Relaxed structures from a DFT study of Mg on Zn's site next to a vacancy of O in InGaZnO4 (P2/m)

They can include metastable forms and reference structures, such as a clean host or a free molecule. Learned potentials proposed many of the starting structures, and made any amorphous part.

A periodic cell (Ga24In24MgO95Zn23), relaxed in HSE06:
167
Lattice="-6.6269 -7.6318 8.5523 -6.6422 7.5823 -8.6074 -3.3892 -9.5682 -8.6349" pbc="T T T"
O -9.969 -1.856 -15.075
O -13.328 -5.796 -12.847
O -6.711 -5.775 -12.798
O -8.401 -2.898 -12.814
O -10.001 -5.78 -12.69
O -11.622 -2.906 -12.693
O -10.025 -0.094 -12.667
O -8.317 2.792 -12.656
In -11.679 -4.846 -11.703
In -8.359 -4.829 -11.693
In -6.696 -1.956 -11.686
In -10.013 -1.998 -11.576
In -8.323 0.901 -11.599
O -11.706 -6.763 -10.697
O -6.727 -3.872 -10.684
O -8.352 -6.732 -10.557
O -8.346 -1.035 -10.639
O -10.01 -3.907 -10.548
Ga -13.372 -9.588 -8.652
Zn -11.729 -6.752 -8.707
Zn -4.791 -6.773 -8.67
Zn -6.672 -3.889 -8.695
Ga -6.71 -9.573 -8.617
Mg -3.393 -9.555 -8.634
Ga -8.335 -6.743 -8.615
Ga -10.02 -3.903 -8.598
Zn -8.327 -1.025 -8.65
Ga -5.028 -1.01 -8.597
Ga -6.672 1.852 -8.58
O -13.483 -7.712 -8.44
O -6.689 -7.689 -8.411
O -8.396 -4.858 -8.405
O -10.058 -2.015 -8.428
O -6.714 3.736 -8.382
O -9.968 -7.64 -8.322
O -11.63 -4.81 -8.31
O -4.968 -4.807 -8.287
O -6.615 -1.949 -8.281
O -8.271 0.924 -8.293
O -13.383 -9.617 -6.48
O -6.738 -9.601 -6.454
O -15.112 -6.81 -6.45
O -8.378 -6.758 -6.461
O -10.041 -3.902 -6.459
O -11.69 -1.053 -6.469
O -9.956 -9.552 -6.375
O -11.618 -6.707 -6.367
O -4.906 -6.708 -6.371
O -3.403 -3.864 -6.415
O -5.047 -1.014 -6.424
O -6.696 1.839 -6.431
O -8.338 4.709 -6.435
O -13.262 -3.857 -6.336
O -6.602 -3.834 -6.323
O -8.26 -0.974 -6.343
O -9.908 1.887 -6.347
O -4.927 4.782 -6.305
Ga -14.979 -10.534 -6.203
Ga -8.343 -10.52 -6.171
Ga -9.993 -7.668 -6.179
Ga -11.647 -4.823 -6.165
Zn -11.676 -10.536 -6.102
Zn -5.036 -10.511 -6.065
Zn -13.357 -7.674 -6.123
Zn -6.665 -7.662 -6.084
Zn -8.325 -4.817 -6.075
Ga -4.989 -4.802 -6.139
Zn -9.98 -1.966 -6.057
Ga -6.64 -1.948 -6.135
Ga -8.294 0.912 -6.13
Zn -3.343 -1.931 -6.031
Zn -4.989 0.921 -6.031
Zn -6.639 3.777 -6.042
Ga -3.365 -7.646 -5.903
O -8.35 -10.523 -4.227
O -10 -7.676 -4.23
O -11.644 -4.824 -4.219
O -5.008 -4.829 -4.188
O -13.294 -1.958 -4.208
O -6.659 -1.943 -4.19
O -8.304 0.91 -4.192
O -10.009 -13.371 -4.132
O -11.648 -10.525 -4.115
O -13.312 -7.664 -4.114
O -6.636 -7.639 -4.085
O -8.305 -4.795 -4.086
O -9.955 -1.941 -4.077
O -11.602 0.895 -4.096
O -3.31 -1.913 -4.043
O -4.961 0.943 -4.045
In -11.669 -12.446 -3.112
In -8.353 -12.432 -3.126
In -10.003 -9.579 -3.103
In -6.683 -9.567 -3.102
In -11.649 -6.728 -3.113
In -8.335 -6.716 -3.102
In -13.297 -3.871 -3.113
In -9.98 -3.86 -3.084
In -6.662 -3.846 -3.083
In -3.343 -3.837 -3.066
In -11.632 -0.999 -3.07
In -8.31 -0.992 -3.068
In -4.988 -0.979 -3.057
In -9.958 1.864 -3.085
In -5.036 -6.695 -2.986
In -1.665 -0.959 -3.023
In -6.636 1.874 -3.045
In -3.314 1.891 -3.028
O -11.678 -14.364 -2.11
O -8.351 -14.328 -2.054
O -6.707 -11.483 -2.108
O -8.355 -8.629 -2.1
O -10.006 -5.781 -2.097
O -11.657 -2.924 -2.092
O -5.02 -2.905 -2.067
O -6.665 -0.047 -2.06
O -10.001 -11.482 -1.992
O -11.654 -8.628 -1.99
O -13.285 -5.768 -1.973
O -3.371 -5.74 -2.032
O -8.312 -2.897 -1.955
O -9.96 -0.037 -1.96
O -5.042 -8.62 -1.922
O -6.685 -5.741 -1.941
O -1.673 -2.873 -1.927
O -3.324 -0.015 -1.924
Ga -8.598 -14.418 -0.085
Zn -6.709 -11.506 -0.118
Zn -8.331 -8.624 -0.11
Zn -9.979 -5.765 -0.11
Zn -11.623 -2.903 -0.107
Zn -4.992 -2.872 -0.08
Zn -6.642 -0.015 -0.073
Ga -10.002 -11.5 -0.045
Ga -5.041 -8.63 0.021
Ga -6.683 -5.752 0.006
Zn -3.344 -5.737 -0.045
Ga -8.328 -2.89 -0.012
Ga -1.684 -2.87 0.013
O -8.413 -12.494 0.172
O -10.047 -9.615 0.157
O -11.692 -6.76 0.166
O -5.071 -6.735 0.19
O -6.712 -3.866 0.198
O -8.369 -1.004 0.186
O -1.709 -0.985 0.212
O -6.641 -9.562 0.303
O -8.278 -6.687 0.292
O -9.923 -3.827 0.284
O -3.283 -3.79 0.324
O -11.574 -0.962 0.282
O -4.924 -0.931 0.312
O -6.696 -5.767 2.145
O -8.35 -2.903 2.137
O -9.903 -5.713 2.249
O -8.258 -8.572 2.253
O -4.915 -2.833 2.266
Ga -9.942 -3.832 2.446
Zn -8.335 -12.441 2.496
Ga -6.655 -9.557 2.45
Ga -8.296 -6.693 2.452
Zn -4.988 -6.692 2.533
Zn -6.639 -3.821 2.523
Ga -3.299 -3.804 2.46
O -8.295 -6.697 4.397
In -6.627 -5.729 5.498
O -6.653 -7.626 6.566

A periodic cell (Ga24In24MgO95Zn23, charge +2), relaxed in HSE06:
167
Lattice="-6.6269 -7.6318 8.5523 -6.6422 7.5823 -8.6074 -3.3892 -9.5682 -8.6349" pbc="T T T"
O -9.977 -1.854 -14.999
Ga -8.359 -2.896 -14.742
O -13.33 -5.788 -12.842
O -8.401 -2.874 -12.802
O -9.997 -5.78 -12.684
O -6.604 -5.795 -12.654
O -11.633 -2.888 -12.678
O -10.038 -0.043 -12.659
O -8.353 2.799 -12.662
In -11.673 -4.831 -11.699
In -8.369 -4.811 -11.695
In -6.721 -1.89 -11.703
In -10.016 -1.983 -11.583
In -8.335 0.928 -11.569
O -11.692 -6.754 -10.697
O -6.755 -3.808 -10.717
O -8.332 -6.758 -10.615
O -8.364 -1.007 -10.635
O -10.01 -3.896 -10.548
O -4.974 -4.867 -8.787
Ga -6.72 -9.572 -8.654
Zn -11.693 -6.739 -8.711
Ga -8.35 -6.746 -8.661
Zn -6.672 -3.877 -8.711
Ga -13.374 -9.614 -8.644
Ga -10.017 -3.901 -8.603
Zn -8.33 -1.023 -8.648
Ga -5.029 -1.01 -8.604
Zn -9.985 1.855 -8.591
Ga -6.673 1.868 -8.565
O -6.701 -7.679 -8.549
Ga -11.687 -1.047 -8.545
O -13.433 -7.725 -8.449
O -8.391 -4.87 -8.444
O -10.058 -2.016 -8.4
O -6.702 3.755 -8.357
O -9.957 -7.647 -8.346
Mg -5.037 -6.712 -8.341
O -11.635 -4.798 -8.311
O -6.617 -1.952 -8.287
O -8.264 0.922 -8.282
O -15.144 -6.81 -6.567
O -13.396 -9.597 -6.487
O -6.734 -9.558 -6.48
O -8.353 -6.767 -6.491
O -10.027 -3.925 -6.464
O -3.496 -3.931 -6.497
O -11.692 -1.065 -6.451
O -9.946 -9.533 -6.379
O -11.615 -6.707 -6.388
O -4.93 -6.652 -6.361
O -13.291 -3.869 -6.357
O -6.554 -3.883 -6.387
O -5.047 -1.045 -6.434
O -6.706 1.857 -6.439
O -8.338 4.735 -6.426
O -8.246 -0.985 -6.342
O -9.9 1.893 -6.341
Ga -8.335 -10.506 -6.179
Ga -9.986 -7.655 -6.196
Ga -11.655 -4.822 -6.182
O -4.89 4.777 -6.199
Zn -11.677 -10.505 -6.134
Zn -5.039 -10.486 -6.055
Zn -13.359 -7.661 -6.13
Zn -8.317 -4.831 -6.079
Zn -9.967 -1.98 -6.082
Ga -6.638 -1.971 -6.146
Ga -8.287 0.905 -6.142
Zn -5.015 0.899 -6.107
Zn -6.709 -7.678 -5.968
Zn -3.353 -1.965 -6.05
Zn -6.634 3.792 -6.038
Ga -3.359 -7.646 -5.888
Ga -5.007 -4.791 -5.9
O -8.327 -10.5 -4.237
O -9.983 -7.629 -4.246
O -11.653 -4.821 -4.235
O -13.294 -1.988 -4.212
O -6.668 -2.003 -4.196
O -8.298 0.889 -4.199
O -11.65 -10.425 -4.142
O -13.338 -7.611 -4.131
O -8.275 -4.796 -4.089
O -5.015 -4.828 -4.059
O -9.931 -1.965 -4.098
O -11.542 0.87 -4.095
O -5.069 0.864 -4.112
O -6.61 -7.619 -4.029
O -3.325 -1.95 -4.048
O -10.142 -13.467 -3.906
In -3.457 1.805 -3.218
In -8.33 -12.41 -3.13
In -11.669 -12.249 -3.094
In -6.677 -9.562 -3.065
In -9.978 -9.507 -3.143
In -11.656 -6.709 -3.124
In -8.328 -6.696 -3.084
In -13.301 -3.878 -3.114
In -9.978 -3.875 -3.117
In -11.595 -1.055 -3.1
In -8.31 -1.011 -3.073
In -5.022 -1.026 -3.073
In -9.906 1.852 -3.1
In -6.665 1.861 -3.054
In -6.688 -3.849 -2.987
In -3.331 -3.828 -2.972
In -1.676 -0.987 -3.042
In -5.031 -6.704 -2.874
O -8.253 -14.305 -2.06
O -6.697 -11.474 -2.09
O -9.939 -11.394 -2.066
O -8.349 -8.596 -2.086
O -10.007 -5.772 -2.097
O -11.637 -2.954 -2.091
O -6.675 -0.068 -2.057
O -11.654 -8.596 -1.994
O -13.283 -5.756 -1.959
O -3.365 -5.731 -1.968
O -5.03 -2.899 -2.021
O -3.344 0 -1.976
O -5.036 -8.627 -1.88
O -6.706 -5.747 -1.882
O -8.34 -2.905 -1.928
O -1.668 -2.877 -1.904
O -9.956 -0.058 -1.948
O -10.042 -15.212 -0.269
Ga -8.402 -14.346 -0.111
Ga -10.036 -11.504 -0.113
Zn -6.706 -11.469 -0.103
Zn -8.353 -8.599 -0.106
Zn -9.981 -5.754 -0.134
Zn -11.613 -2.915 -0.117
Zn -6.642 -0.03 -0.074
Ga -8.33 -2.903 0.008
Zn -5.012 -2.88 -0.037
Ga -1.676 -2.853 0.045
O -8.429 -12.468 0.133
Ga -6.699 -5.747 0.06
O -10.047 -9.626 0.167
O -11.677 -6.75 0.202
O -5.088 -6.729 0.23
O -6.728 -3.868 0.231
O -8.369 -1.027 0.228
O -1.725 -0.967 0.193
O -6.673 -9.53 0.338
O -11.584 -0.987 0.321
O -4.917 -0.938 0.329
O -8.306 -6.668 0.375
O -9.916 -3.841 0.365
O -3.29 -3.766 0.361
O -6.693 -5.753 2.225
O -8.328 -2.9 2.24
O -4.956 -2.842 2.344
O -8.274 -8.546 2.357
O -9.906 -5.708 2.43
Zn -8.37 -12.439 2.494
Ga -6.668 -9.56 2.457
Ga -8.292 -6.672 2.496
Zn -4.971 -6.7 2.532
Ga -9.916 -3.826 2.49
Ga -3.299 -3.791 2.468
Zn -6.657 -3.832 2.647
O -8.263 -6.597 4.541
In -6.477 -5.821 5.587
O -6.627 -7.721 6.496
Zn -6.629 -7.614 8.501

A periodic cell (Ga24In24MgO95Zn23, charge +1, net moment 1 μB), relaxed in HSE06:
167
Lattice="-6.6269 -7.6318 8.5523 -6.6422 7.5823 -8.6074 -3.3892 -9.5682 -8.6349" pbc="T T T"
O -9.967 -1.908 -14.952
Ga -8.354 -2.906 -14.737
O -13.348 -5.798 -12.826
O -6.679 -5.785 -12.754
O -8.374 -2.903 -12.793
O -10.006 -5.774 -12.687
O -11.65 -2.905 -12.68
O -10.027 -0.053 -12.737
O -8.33 2.809 -12.653
In -11.68 -4.836 -11.693
In -8.372 -4.818 -11.684
In -6.704 -1.931 -11.675
In -10.014 -1.977 -11.637
In -8.336 0.909 -11.62
O -11.703 -6.756 -10.696
O -6.727 -3.862 -10.689
O -8.367 -1.018 -10.653
O -8.357 -6.732 -10.58
O -10.014 -3.883 -10.553
Zn -11.683 -6.739 -8.71
Zn -6.682 -3.864 -8.692
Zn -8.337 -1.013 -8.665
Ga -13.367 -9.609 -8.644
Ga -6.722 -9.582 -8.63
Ga -8.364 -6.737 -8.634
Ga -10.019 -3.889 -8.608
Ga -11.674 -1.038 -8.58
Ga -5.032 -1.006 -8.593
Ga -6.678 1.857 -8.576
O -6.725 -7.688 -8.512
O -4.981 -4.812 -8.463
O -13.41 -7.724 -8.447
Mg -5.048 -6.718 -8.387
O -8.4 -4.857 -8.42
O -10.055 -2.007 -8.404
O -6.714 3.741 -8.37
O -9.964 -7.651 -8.325
O -11.624 -4.802 -8.31
O -6.628 -1.935 -8.285
O -8.273 0.926 -8.282
O -13.388 -9.609 -6.486
O -6.741 -9.57 -6.47
O -15.069 -6.784 -6.502
O -8.367 -6.759 -6.474
O -10.033 -3.907 -6.454
O -11.69 -1.051 -6.455
O -9.95 -9.541 -6.363
O -11.604 -6.701 -6.365
O -4.959 -6.665 -6.357
O -13.266 -3.855 -6.353
O -3.442 -3.894 -6.445
O -5.051 -1.024 -6.426
O -6.702 1.846 -6.427
O -8.349 4.714 -6.423
O -6.589 -3.842 -6.346
O -8.258 -0.972 -6.332
O -9.907 1.893 -6.337
O -4.916 4.776 -6.267
Ga -8.34 -10.513 -6.165
Ga -9.987 -7.662 -6.169
Ga -11.644 -4.818 -6.162
Zn -11.675 -10.521 -6.116
Zn -5.04 -10.503 -6.059
Zn -13.332 -7.675 -6.101
Zn -8.326 -4.819 -6.066
Zn -9.975 -1.967 -6.068
Ga -6.647 -1.946 -6.134
Ga -8.295 0.913 -6.133
Zn -5.001 0.916 -6.056
Zn -6.706 -7.674 -5.985
Ga -3.348 -7.648 -6.017
Ga -5.005 -4.78 -6.016
Zn -3.351 -1.945 -6.041
Zn -6.642 3.784 -6.039
O -8.341 -10.517 -4.22
O -9.989 -7.655 -4.222
O -11.649 -4.82 -4.217
O -13.296 -1.972 -4.211
O -6.664 -1.963 -4.188
O -8.307 0.906 -4.19
O -11.65 -10.487 -4.125
O -13.309 -7.648 -4.11
O -8.294 -4.797 -4.078
O -5.014 -4.816 -4.129
O -9.947 -1.948 -4.083
O -11.581 0.897 -4.091
O -4.988 0.923 -4.065
O -10.06 -13.414 -4.047
O -6.638 -7.635 -4.038
O -3.322 -1.932 -4.049
In -11.68 -12.367 -3.135
In -8.348 -12.425 -3.108
In -9.994 -9.552 -3.115
In -6.683 -9.568 -3.061
In -11.651 -6.717 -3.102
In -8.335 -6.704 -3.067
In -13.298 -3.873 -3.1
In -9.981 -3.863 -3.092
In -11.617 -1.022 -3.087
In -8.312 -0.996 -3.07
In -5.005 -0.994 -3.067
In -9.943 1.859 -3.077
In -6.652 1.872 -3.062
In -3.365 1.864 -3.083
In -5.02 -6.701 -2.968
In -6.675 -3.844 -3.034
In -3.339 -3.83 -3.015
In -1.678 -0.98 -3.042
O -6.709 -11.486 -2.084
O -8.359 -8.621 -2.081
O -10.009 -5.771 -2.083
O -11.651 -2.93 -2.087
O -6.67 -0.049 -2.062
O -8.342 -14.331 -2.015
O -9.992 -11.462 -2.02
O -11.653 -8.619 -1.985
O -13.293 -5.766 -1.968
O -3.366 -5.742 -2.015
O -5.026 -2.896 -2.045
O -9.963 -0.045 -1.951
O -5.023 -8.616 -1.916
O -6.682 -5.744 -1.917
O -8.323 -2.896 -1.942
O -1.674 -2.872 -1.912
O -3.329 -0.016 -1.942
Ga -8.381 -14.345 -0.065
Ga -10.026 -11.496 -0.068
Zn -6.693 -11.474 -0.096
Zn -8.34 -8.615 -0.096
Zn -9.984 -5.757 -0.103
Zn -11.627 -2.906 -0.105
Zn -5 -2.876 -0.061
Zn -6.641 -0.024 -0.078
Ga -6.682 -5.751 0.023
Zn -3.342 -5.73 -0.029
Ga -8.326 -2.895 -0.003
Ga -1.684 -2.866 0.033
O -9.991 -15.246 0.098
O -8.414 -12.464 0.155
O -10.05 -9.618 0.168
O -11.692 -6.754 0.18
O -5.071 -6.729 0.209
O -6.718 -3.867 0.215
O -8.363 -1.014 0.206
O -1.723 -0.981 0.217
O -6.642 -9.536 0.31
O -8.283 -6.677 0.321
O -9.921 -3.823 0.316
O -3.289 -3.783 0.337
O -11.575 -0.973 0.302
O -4.927 -0.938 0.326
O -6.694 -5.762 2.178
O -8.341 -2.901 2.181
O -8.264 -8.567 2.283
O -9.906 -5.712 2.291
O -4.933 -2.835 2.305
Ga -9.936 -3.831 2.449
Zn -8.342 -12.424 2.514
Ga -6.654 -9.552 2.454
Ga -8.298 -6.685 2.45
Zn -4.978 -6.691 2.532
Ga -3.306 -3.801 2.476
Zn -6.645 -3.826 2.557
O -8.296 -6.664 4.432
In -6.582 -5.772 5.509
O -6.657 -7.659 6.507
Zn -6.629 -7.625 8.504

A periodic cell (Ga24In24MgO95Zn23), relaxed in HSE06:
167
Lattice="-6.6269 -7.6318 8.5523 -6.6422 7.5823 -8.6074 -3.3892 -9.5682 -8.6349" pbc="T T T"
O -9.965 -1.928 -14.956
Ga -8.35 -2.913 -14.749
O -13.34 -5.8 -12.831
O -6.73 -5.758 -12.818
O -8.37 -2.912 -12.806
O -10.023 -0.058 -12.783
O -10.01 -5.772 -12.698
O -11.652 -2.915 -12.694
O -8.317 2.808 -12.668
In -11.678 -4.842 -11.698
In -8.368 -4.824 -11.698
In -10.01 -1.976 -11.671
In -6.69 -1.967 -11.677
In -8.334 0.896 -11.659
O -11.701 -6.761 -10.703
O -6.74 -3.874 -10.669
O -8.365 -1.023 -10.672
O -8.375 -6.712 -10.555
O -10.014 -3.878 -10.563
Ga -13.354 -9.612 -8.653
Zn -11.675 -6.743 -8.721
Zn -6.692 -3.856 -8.685
Zn -8.336 -1.008 -8.684
Ga -6.724 -9.593 -8.624
Ga -8.376 -6.734 -8.623
Ga -10.019 -3.882 -8.621
Ga -11.665 -1.028 -8.607
Ga -5.032 -0.998 -8.598
Ga -6.676 1.849 -8.592
O -6.741 -7.697 -8.485
Mg -5.05 -6.718 -8.48
O -13.394 -7.731 -8.437
O -8.408 -4.851 -8.397
O -4.983 -4.792 -8.372
O -10.052 -2.001 -8.413
O -6.719 3.73 -8.391
O -9.97 -7.662 -8.312
O -11.615 -4.808 -8.319
O -6.628 -1.922 -8.285
O -8.275 0.929 -8.288
O -13.371 -9.63 -6.482
O -6.745 -9.583 -6.472
O -15.042 -6.783 -6.493
O -8.379 -6.758 -6.467
O -10.041 -3.892 -6.452
O -11.688 -1.032 -6.46
O -9.96 -9.556 -6.353
O -11.6 -6.699 -6.359
O -4.97 -6.672 -6.39
O -3.423 -3.881 -6.442
O -13.25 -3.85 -6.363
O -5.051 -1 -6.423
O -6.69 1.835 -6.426
O -8.349 4.695 -6.433
O -6.603 -3.822 -6.341
O -8.262 -0.966 -6.334
O -9.913 1.886 -6.334
O -4.933 4.777 -6.325
Ga -8.344 -10.523 -6.167
Ga -9.991 -7.674 -6.163
Ga -11.637 -4.818 -6.158
Zn -11.673 -10.556 -6.073
Zn -5.04 -10.519 -6.074
Zn -13.318 -7.691 -6.103
Ga -3.35 -7.65 -6.088
Zn -8.334 -4.811 -6.071
Ga -5.007 -4.781 -6.086
Zn -9.98 -1.954 -6.067
Ga -6.646 -1.93 -6.134
Zn -3.349 -1.933 -6.052
Ga -8.294 0.917 -6.132
Zn -6.701 -7.673 -6.018
Zn -4.979 0.933 -6.001
Zn -6.642 3.776 -6.048
O -8.339 -10.523 -4.225
O -9.994 -7.676 -4.218
O -11.646 -4.823 -4.215
O -5.014 -4.813 -4.174
O -13.292 -1.973 -4.225
O -6.654 -1.941 -4.192
O -8.304 0.915 -4.191
O -9.999 -13.384 -4.107
O -11.645 -10.569 -4.089
O -13.294 -7.676 -4.114
O -6.646 -7.641 -4.061
O -8.301 -4.795 -4.084
O -9.955 -1.933 -4.082
O -3.32 -1.929 -4.065
O -11.634 0.934 -4.061
O -4.913 0.971 -4.02
In -11.683 -12.497 -3.059
In -8.349 -12.432 -3.115
In -10.003 -9.589 -3.11
In -6.683 -9.571 -3.076
In -11.648 -6.728 -3.1
In -8.336 -6.711 -3.073
In -13.296 -3.872 -3.105
In -9.981 -3.855 -3.088
In -6.666 -3.839 -3.062
In -11.632 -0.997 -3.09
In -8.308 -0.987 -3.073
In -4.98 -0.966 -3.068
In -1.677 -0.973 -3.064
In -9.962 1.864 -3.08
In -6.624 1.878 -3.064
In -5.017 -6.7 -3.018
In -3.341 -3.833 -3.049
In -3.246 1.933 -2.967
O -6.707 -11.489 -2.092
O -8.361 -8.635 -2.091
O -10.007 -5.773 -2.09
O -3.362 -5.749 -2.051
O -11.656 -2.918 -2.094
O -5.017 -2.893 -2.067
O -6.661 -0.042 -2.07
O -8.344 -14.324 -1.987
O -9.985 -11.484 -1.988
O -11.652 -8.634 -1.99
O -13.3 -5.775 -1.986
O -8.315 -2.892 -1.959
O -9.961 -0.037 -1.96
O -5.015 -8.613 -1.946
O -6.671 -5.744 -1.947
O -1.676 -2.874 -1.93
O -3.316 -0.036 -1.923
Ga -8.364 -14.343 -0.052
Ga -10.015 -11.49 -0.051
Zn -6.681 -11.476 -0.107
Zn -8.33 -8.623 -0.103
Zn -9.98 -5.759 -0.098
Zn -3.342 -5.737 -0.061
Zn -11.63 -2.901 -0.108
Zn -4.993 -2.879 -0.08
Zn -6.643 -0.029 -0.084
Ga -6.673 -5.753 0.001
Ga -8.322 -2.897 -0.011
Ga -1.686 -2.877 0.013
O -11.696 -6.754 0.148
O -9.974 -15.252 0.181
O -8.401 -12.461 0.177
O -10.054 -9.61 0.167
O -5.059 -6.729 0.175
O -6.708 -3.868 0.182
O -8.357 -1.014 0.179
O -1.721 -0.996 0.231
O -6.619 -9.54 0.286
O -8.272 -6.684 0.281
O -9.923 -3.818 0.278
O -3.286 -3.797 0.315
O -11.566 -0.961 0.288
O -4.936 -0.942 0.321
O -6.692 -5.765 2.129
O -8.34 -2.913 2.13
O -8.256 -8.584 2.226
O -9.9 -5.714 2.222
O -4.917 -2.837 2.273
Ga -6.643 -9.549 2.442
Ga -8.293 -6.696 2.434
Ga -9.945 -3.831 2.434
Zn -8.329 -12.42 2.502
Zn -6.639 -3.829 2.541
Ga -3.306 -3.811 2.471
Zn -4.995 -6.679 2.566
O -8.294 -6.719 4.368
In -6.681 -5.716 5.573
O -6.669 -7.665 6.519
Zn -6.631 -7.633 8.501
